Relaxed structures from a DFT study of MoF3 adsorbed on Mo(321)

They can include metastable forms and reference structures, such as a clean host or a free molecule. Learned potentials proposed many of the starting structures, and made any amorphous part.

A slab (F3Mo67), relaxed in rev-vdW-DF2 with the first 30 atoms held:
70
Lattice="9.9571 0 0 -1.9914 11.1768 0 0 0 25" pbc="T T F"
Mo 0 0 6
Mo 7.966 1.863 6
Mo 5.974 3.726 6
Mo 3.983 5.588 6
Mo 1.991 7.451 6
Mo 0 9.314 6
Mo 2.987 0.532 6.841
Mo 0.996 2.395 6.841
Mo 8.961 4.258 6.841
Mo 6.97 6.121 6.841
Mo 4.978 7.983 6.841
Mo 2.987 9.846 6.841
Mo 5.974 1.065 7.683
Mo 3.983 2.927 7.683
Mo 1.991 4.79 7.683
Mo 0 6.653 7.683
Mo 7.966 8.516 7.683
Mo 5.974 10.379 7.683
Mo 8.961 1.597 8.525
Mo 6.97 3.46 8.525
Mo 4.978 5.322 8.525
Mo 2.987 7.185 8.525
Mo 0.996 9.048 8.525
Mo -0.996 10.911 8.525
Mo 3.983 0.266 9.366
Mo 1.991 2.129 9.366
Mo 0 3.992 9.366
Mo 7.966 5.854 9.366
Mo 5.974 7.717 9.366
Mo 3.983 9.58 9.366
Mo 6.991 0.789 10.21
Mo 4.989 2.654 10.178
Mo 2.999 4.52 10.217
Mo 1.018 6.385 10.214
Mo -0.974 8.241 10.218
Mo 6.991 10.103 10.215
Mo 0.037 1.321 11.085
Mo 8.018 3.169 11.064
Mo 6.012 5.029 11.057
Mo 4.031 6.896 11.062
Mo 2.032 8.764 11.069
Mo 0.04 10.62 11.069
Mo 3.017 1.846 11.872
Mo 1.032 3.712 11.91
Mo -0.958 5.55 11.918
Mo 7.008 7.422 11.905
Mo 5.011 9.291 11.92
Mo 3.011 11.159 11.891
Mo 5.99 2.393 12.722
Mo 3.994 4.248 12.733
Mo 7.983 0.499 12.771
Mo 2.018 6.147 12.767
Mo 0.024 7.973 12.763
Mo 7.994 9.836 12.767
Mo 1.042 1.061 13.461
Mo 6.951 4.782 13.534
Mo 4.96 6.656 13.483
Mo 2.972 8.535 13.492
Mo 1.014 10.405 13.495
Mo 8.938 2.93 13.633
Mo 1.981 3.472 14.198
Mo -0.007 5.33 14.226
Mo 7.945 7.158 14.225
Mo 5.989 8.982 14.239
Mo 3.958 1.629 14.266
Mo 4.075 10.89 14.34
Mo 6.798 2.134 15.075
F 8.743 2.09 15.624
F 4.939 2.573 15.88
F 6.408 0.303 16.287

A slab (F3Mo67), relaxed in rev-vdW-DF2 with the first 30 atoms held:
70
Lattice="9.9571 0 0 -1.9914 11.1768 0 0 0 25" pbc="T T F"
Mo 0 0 6
Mo 7.966 1.863 6
Mo 5.974 3.726 6
Mo 3.983 5.588 6
Mo 1.991 7.451 6
Mo 0 9.314 6
Mo 2.987 0.532 6.841
Mo 0.996 2.395 6.841
Mo 8.961 4.258 6.841
Mo 6.97 6.121 6.841
Mo 4.978 7.983 6.841
Mo 2.987 9.846 6.841
Mo 5.974 1.065 7.683
Mo 3.983 2.927 7.683
Mo 1.991 4.79 7.683
Mo 0 6.653 7.683
Mo 7.966 8.516 7.683
Mo 5.974 10.379 7.683
Mo 8.961 1.597 8.525
Mo 6.97 3.46 8.525
Mo 4.978 5.322 8.525
Mo 2.987 7.185 8.525
Mo 0.996 9.048 8.525
Mo -0.996 10.911 8.525
Mo 3.983 0.266 9.366
Mo 1.991 2.129 9.366
Mo 0 3.992 9.366
Mo 7.966 5.854 9.366
Mo 5.974 7.717 9.366
Mo 3.983 9.58 9.366
Mo 6.99 0.797 10.219
Mo 4.997 2.651 10.218
Mo 3.011 4.513 10.215
Mo 1.017 6.381 10.211
Mo -0.996 8.241 10.171
Mo 6.982 10.114 10.226
Mo 0.051 1.308 11.066
Mo 8.005 3.172 11.068
Mo 6.013 5.031 11.064
Mo 4.017 6.912 11.075
Mo 2.04 8.768 11.056
Mo 0.042 10.619 11.062
Mo 3.025 1.826 11.917
Mo 1.033 3.714 11.917
Mo -0.965 5.578 11.91
Mo 6.983 7.444 11.858
Mo 5.026 9.296 11.91
Mo 3.032 11.127 11.927
Mo -0.007 7.978 12.672
Mo 7.964 9.834 12.739
Mo 7.977 0.558 12.785
Mo 5.985 2.376 12.767
Mo 4.005 4.243 12.772
Mo 2.048 6.092 12.798
Mo 0.961 1.103 13.477
Mo 8.917 2.955 13.484
Mo 6.96 4.814 13.48
Mo 5.036 6.654 13.467
Mo 3.014 8.492 13.604
Mo 0.94 10.403 13.604
Mo 3.977 1.573 14.224
Mo 1.962 3.448 14.237
Mo 6.035 9.01 14.231
Mo 4.017 10.927 14.232
Mo 0.039 5.348 14.299
Mo 7.936 7.209 14.319
Mo 0.86 7.797 14.9
F 0.411 9.757 15.593
F 2.753 8.3 15.716
F -0.805 6.489 16.001

A slab (F3Mo67), relaxed in rev-vdW-DF2 with the first 30 atoms held:
70
Lattice="9.9571 0 0 -1.9914 11.1768 0 0 0 25" pbc="T T F"
Mo 0 0 6
Mo 7.966 1.863 6
Mo 5.974 3.726 6
Mo 3.983 5.588 6
Mo 1.991 7.451 6
Mo 0 9.314 6
Mo 2.987 0.532 6.841
Mo 0.996 2.395 6.841
Mo 8.961 4.258 6.841
Mo 6.97 6.121 6.841
Mo 4.978 7.983 6.841
Mo 2.987 9.846 6.841
Mo 5.974 1.065 7.683
Mo 3.983 2.927 7.683
Mo 1.991 4.79 7.683
Mo 0 6.653 7.683
Mo 7.966 8.516 7.683
Mo 5.974 10.379 7.683
Mo 8.961 1.597 8.525
Mo 6.97 3.46 8.525
Mo 4.978 5.322 8.525
Mo 2.987 7.185 8.525
Mo 0.996 9.048 8.525
Mo -0.996 10.911 8.525
Mo 3.983 0.266 9.366
Mo 1.991 2.129 9.366
Mo 0 3.992 9.366
Mo 7.966 5.854 9.366
Mo 5.974 7.717 9.366
Mo 3.983 9.58 9.366
Mo 6.982 0.795 10.22
Mo 4.998 2.659 10.216
Mo 3.01 4.513 10.218
Mo 1.016 6.377 10.214
Mo -0.973 8.242 10.21
Mo 6.976 10.109 10.172
Mo 0.044 1.3 11.061
Mo 8.014 3.17 11.067
Mo 6.013 5.035 11.068
Mo 4.019 6.894 11.066
Mo 2.028 8.777 11.085
Mo 0.039 10.624 11.068
Mo 3.033 1.811 11.927
Mo 1.04 3.693 11.908
Mo -0.96 5.568 11.92
Mo 6.996 7.421 11.868
Mo 5.01 9.297 11.88
Mo 3.031 11.155 11.912
Mo 7.971 0.522 12.734
Mo 7.961 9.82 12.713
Mo 5.993 2.405 12.775
Mo 4.006 4.242 12.771
Mo 2.02 6.11 12.768
Mo 0.031 7.963 12.773
Mo 8.93 2.963 13.475
Mo 6.948 4.827 13.497
Mo 4.999 6.67 13.487
Mo 3.013 8.508 13.48
Mo 0.948 1.104 13.569
Mo 0.996 10.336 13.634
Mo 4.008 1.602 14.231
Mo 1.983 3.453 14.22
Mo 0.011 5.261 14.235
Mo 5.992 9.049 14.224
Mo 4.015 10.901 14.21
Mo 8.015 7.198 14.318
Mo -1.11 9.622 15.047
F 0.399 0.367 15.529
F 0.807 10.3 15.762
F -0.909 7.839 16.081

A slab (F3Mo67), relaxed in rev-vdW-DF2 with the first 30 atoms held:
70
Lattice="9.9571 0 0 -1.9914 11.1768 0 0 0 25" pbc="T T F"
Mo 0 0 6
Mo 7.966 1.863 6
Mo 5.974 3.726 6
Mo 3.983 5.588 6
Mo 1.991 7.451 6
Mo 0 9.314 6
Mo 2.987 0.532 6.841
Mo 0.996 2.395 6.841
Mo 8.961 4.258 6.841
Mo 6.97 6.121 6.841
Mo 4.978 7.983 6.841
Mo 2.987 9.846 6.841
Mo 5.974 1.065 7.683
Mo 3.983 2.927 7.683
Mo 1.991 4.79 7.683
Mo 0 6.653 7.683
Mo 7.966 8.516 7.683
Mo 5.974 10.379 7.683
Mo 8.961 1.597 8.525
Mo 6.97 3.46 8.525
Mo 4.978 5.322 8.525
Mo 2.987 7.185 8.525
Mo 0.996 9.048 8.525
Mo -0.996 10.911 8.525
Mo 3.983 0.266 9.366
Mo 1.991 2.129 9.366
Mo 0 3.992 9.366
Mo 7.966 5.854 9.366
Mo 5.974 7.717 9.366
Mo 3.983 9.58 9.366
Mo 6.991 0.79 10.213
Mo 4.986 2.646 10.179
Mo 3 4.521 10.221
Mo 1.017 6.379 10.213
Mo -0.979 8.242 10.219
Mo 6.994 10.107 10.221
Mo 0.036 1.322 11.083
Mo 8.023 3.178 11.052
Mo 6.011 5.032 11.054
Mo 4.031 6.896 11.062
Mo 2.031 8.759 11.062
Mo 0.041 10.619 11.078
Mo 3.016 1.852 11.88
Mo 1.04 3.71 11.911
Mo -0.955 5.552 11.916
Mo 7.003 7.424 11.914
Mo 5.013 9.3 11.917
Mo 3.015 11.171 11.931
Mo 5.988 2.402 12.709
Mo 3.995 4.239 12.74
Mo 8.004 0.514 12.779
Mo 2.006 6.133 12.774
Mo 0.012 7.967 12.757
Mo 7.975 9.841 12.774
Mo 1.05 1.074 13.467
Mo 6.952 4.78 13.534
Mo 4.953 6.661 13.482
Mo 2.959 8.503 13.467
Mo 0.968 10.377 13.47
Mo 8.971 2.934 13.6
Mo 2.015 3.441 14.219
Mo -0.004 5.337 14.227
Mo 7.943 7.158 14.218
Mo 5.923 9.047 14.238
Mo 3.95 1.636 14.34
Mo 3.982 10.898 14.299
Mo 6.775 2.32 15.044
F 8.694 2.25 15.659
F 4.586 0.155 15.844
F 5.01 2.738 15.921
